Relaxed surfaces of SnAg2HgTe2S2 (P1)

Miller indices refer to the conventional cell with roughly a = 7.3 Å, b = 6.2 Å, c = 6.2 Å, alpha = 90.0°, beta = 113.9°, gamma = 65.3°. A slab's termination, or an adsorbate's site, needn't be the most stable one. Unless it was free, the lattice is the bulk crystal's, which may come from another functional.

A (110) slab (6 Ag, 3 Hg, 6 S, 3 Sn and 6 Te atoms), relaxed in r2SCAN+rVV10 with the first 10 atoms held:
24
Lattice="6.1284 0 0 2.9321 6.7989 0 0 0 29.9546" pbc="T T F"
Te 7.556 6.145 11.841
Ag 6.305 1.468 12.657
S 4.556 3.286 13.134
Ag 5.658 5.439 13.742
S 1.696 0.786 14.545
Sn 3.154 2.69 15.04
Te 7.617 4.798 15.694
Hg 0.199 0.075 16.562
Te 4.656 2.184 17.298
Ag 6.337 4.306 18.114
S 4.233 0.397 7.474
Ag 2.902 5.888 8.125
Ag 5.46 2.247 8.56
S 4.689 4.633 9.06
Sn 6.072 6.621 9.558
Te 1.487 1.962 10.216
Hg 3.12 4.052 11.164
S 4.581 6.128 18.566
Ag 3.095 1.203 19.403
S 1.943 3.516 19.736
Sn 3.219 5.48 20.521
Hg 6.112 2.978 21.212
Te 4.732 0.635 21.504
Te 4.816 4.945 22.634

A (110) slab (12 Ag, 6 Hg, 12 S, 6 Sn and 12 Te atoms), relaxed in r2SCAN+rVV10 with the first 24 atoms held:
48
Lattice="6.1284 0 0 -0.2642 13.5979 0 0 0 30.7709" pbc="T T F"
Te 1.428 6.145 11.841
Te 4.36 12.944 11.841
Ag 0.176 1.468 12.657
Ag 3.108 8.267 12.657
S 4.556 3.286 13.134
S 1.36 10.085 13.134
Ag 5.658 5.439 13.742
Ag 2.462 12.238 13.742
S 1.696 0.786 14.545
S 4.628 7.585 14.545
Sn 3.154 2.69 15.04
Sn -0.043 9.489 15.04
Te 1.489 4.798 15.694
Te 4.421 11.597 15.694
Hg 0.199 0.075 16.562
Hg 3.131 6.874 16.562
Te 4.656 2.184 17.298
Te 1.46 8.982 17.298
Ag 0.208 4.306 18.114
Ag 3.14 11.105 18.114
S 4.588 6.124 18.591
S 1.392 12.923 18.591
Ag 2.758 1.478 19.199
Ag 5.69 8.277 19.199
S 4.278 0.56 7.574
S 1.288 7.231 7.579
Ag 5.864 12.819 8.174
Ag 2.231 9.195 8.605
Ag 5.518 2.408 8.689
S 4.707 4.758 8.906
S 1.525 11.548 9.079
Sn 0.038 6.634 9.442
Sn 2.868 13.551 9.598
Te 4.417 8.7 10.249
Te 1.544 2.083 10.343
Hg 3.256 4.318 10.857
Hg -0.139 10.812 11.006
S 1.87 3.737 19.941
S 4.674 10.457 19.959
Sn -0.15 12.502 20.44
Sn 3.16 5.792 20.501
Te 5.078 1.296 21.107
Hg 2.663 10.022 21.325
Te 1.318 7.63 21.395
Hg 0.15 4.138 21.558
Ag 2.958 0.052 21.952
Te 1.1 11.762 22.83
Te 4.319 5.183 22.937

A (001) slab (6 Ag, 3 Hg, 6 S, 3 Sn and 6 Te atoms), relaxed in r2SCAN+rVV10 with the first 10 atoms held:
24
Lattice="6.1507 0 0 2.9989 6.6999 0 0 0 30.4665" pbc="T T F"
Ag 6.166 6.623 12.231
Te 4.252 4.663 12.718
Hg 5.989 2.655 13.561
S 4.535 0.593 14.236
Sn 2.709 5.347 14.906
S 7.451 3.465 15.563
Ag 2.838 1.522 15.838
Te 4.486 6.039 16.899
Ag 6.198 3.956 17.749
Te 4.284 1.996 18.235
Te 1.145 0.508 7.164
S 4.572 3.215 8.557
Hg 5.641 5.564 8.704
Sn 5.869 1.326 9.322
Ag 2.948 4.047 10.205
S 7.59 6.067 10.189
Te 1.457 2.005 11.39
Hg 6.051 0.014 19.059
S 7.555 4.626 19.759
Sn 2.768 2.692 20.436
S 1.504 0.659 21.062
Ag 5.62 4.913 21.227
Ag 5.903 1.971 22.026
Te 3.924 3.504 22.806

A (010) slab (12 Ag, 6 Hg, 12 S, 6 Sn and 12 Te atoms), relaxed in r2SCAN+rVV10 with the first 24 atoms held:
48
Lattice="6.1284 0 0 -0.328 13.4864 0 0 0 30.9063" pbc="T T F"
Te 1.457 0.84 11.679
Te 4.357 7.583 11.679
Ag 3.077 5.336 12.702
Ag -0.152 12.079 12.702
S 4.596 3.407 13.26
S 1.368 10.15 13.26
Hg 3.099 1.357 13.869
Hg -0.129 8.1 13.869
S 1.328 6.017 14.454
S 4.228 12.76 14.454
Sn -0.075 4.125 15.091
Sn 2.826 10.868 15.091
Te 1.428 2 16.007
Te 4.328 8.744 16.007
Ag 5.658 0.047 16.553
Ag 2.43 6.79 16.553
Te 4.389 4.834 17.181
Te 1.161 11.577 17.181
Ag 3.108 2.586 18.204
Ag -0.12 9.33 18.204
S 4.628 0.658 18.762
S 1.4 7.401 18.762
Hg -0.097 5.351 19.371
Hg 2.803 12.094 19.371
S 4.944 6.141 7.578
S 1.442 12.804 7.747
Ag 0.051 0.885 8.252
S 4.262 2.147 8.843
Hg 3.222 5.113 8.816
S 1.411 8.693 8.818
Hg 0.24 10.901 8.992
Sn 3.132 0.147 9.607
Sn -0.1 6.959 9.577
Te 1.278 4.71 10.547
Te 4.216 11.432 10.561
Ag 5.471 2.629 11.002
Ag 2.289 9.419 11.053
S 4.119 9.916 19.753
S 1.341 3.233 19.852
Sn 0.004 1.323 20.622
Sn 2.801 8.04 20.691
Ag 3.218 3.573 21.379
Ag 5.835 9.685 21.415
Te 0.927 12.46 21.446
Te 4.478 6.035 21.561
Ag 3.029 0.708 22.326
Te 5.034 2.254 22.972
Te 1.649 8.891 22.97

A (100) slab (6 Ag, 3 Hg, 6 S, 3 Sn and 6 Te atoms), relaxed in r2SCAN+rVV10 with the first 14 atoms held:
24
Lattice="6.1284 0 0 0.0319 6.1507 0 0 0 32.4679" pbc="T T F"
Te 4.624 1.463 11.7
S 1.696 4.527 11.67
Ag 2.726 2.824 13.204
Hg 0.199 5.988 13.232
Te 4.685 4.26 14.673
S 1.624 1.292 14.833
Ag 3.373 0.029 16.226
Sn 0.222 2.707 16.242
S 4.892 1.39 17.702
Te 1.724 4.477 17.732
Ag 5.954 5.838 19.236
Hg 3.396 2.851 19.264
Te 1.753 1.123 20.705
S 4.852 4.306 20.865
Te 1.392 0.971 8.4
Hg 3.241 2.818 8.447
S 4.799 4.559 8.774
Ag 0.365 2.947 10.183
Sn 3.202 5.805 10.238
Sn 3.401 5.674 22.33
Ag 0.179 2.795 22.446
S 1.841 4.386 23.616
Ag 3.489 2.698 23.839
Te 5.196 0.74 23.992

A (10-1) slab (6 Ag, 3 Hg, 6 S, 3 Sn and 6 Te atoms), relaxed in r2SCAN+rVV10 with the first 10 atoms held:
24
Lattice="6.1507 0 0 3.0307 6.8342 0 0 0 29.7327" pbc="T T F"
S 4.452 0.894 11.715
Ag 3.199 2.948 12.609
S 4.567 4.962 13.25
Ag 9.021 6.804 13.446
Te 1.285 2.184 14.478
Sn 5.892 4.355 15.217
Te 7.669 6.373 15.835
Hg 3.022 1.68 16.597
S 4.484 3.775 17.124
Ag 3.231 5.829 18.018
S 4.932 2.014 7.568
Ag 3.083 0.59 8.005
Ag 3.231 3.409 8.609
Te 4.193 6.015 9.049
Sn 5.836 1.428 9.764
Te 7.519 3.485 10.498
Hg 5.944 5.743 11.264
S 1.552 1.05 18.576
Ag 5.839 2.727 19.019
Te 7.365 5.026 19.748
Sn 2.873 0.417 20.579
Hg 3.465 4.661 21.35
Te 4.706 2.252 21.478
S 4.383 6.744 22.316
